Relaxed structures from a DFT study of gaseous SiF3; name: silicon trifluoride

They can include metastable forms and fragments. An ion may have rearranged or come apart. Learned potentials proposed many of the starting structures.

The cation of SiF3 (3 F and 1 Si atoms, charge +1, singlet), relaxed in ωB97X-D3(BJ):
4
pbc="F F F"
Si 0 -0.001 0
F -1.198 0.066 0.937
F -0.197 0.166 -1.5
F 1.395 -0.232 0.563

The anion of SiF3 (3 F and 1 Si atoms, charge -1, singlet), relaxed in ωB97X-D3(BJ):
4
pbc="F F F"
Si -0.061 -0.623 -0.095
F -1.137 0.189 0.9
F -0.142 0.441 -1.387
F 1.341 -0.006 0.582
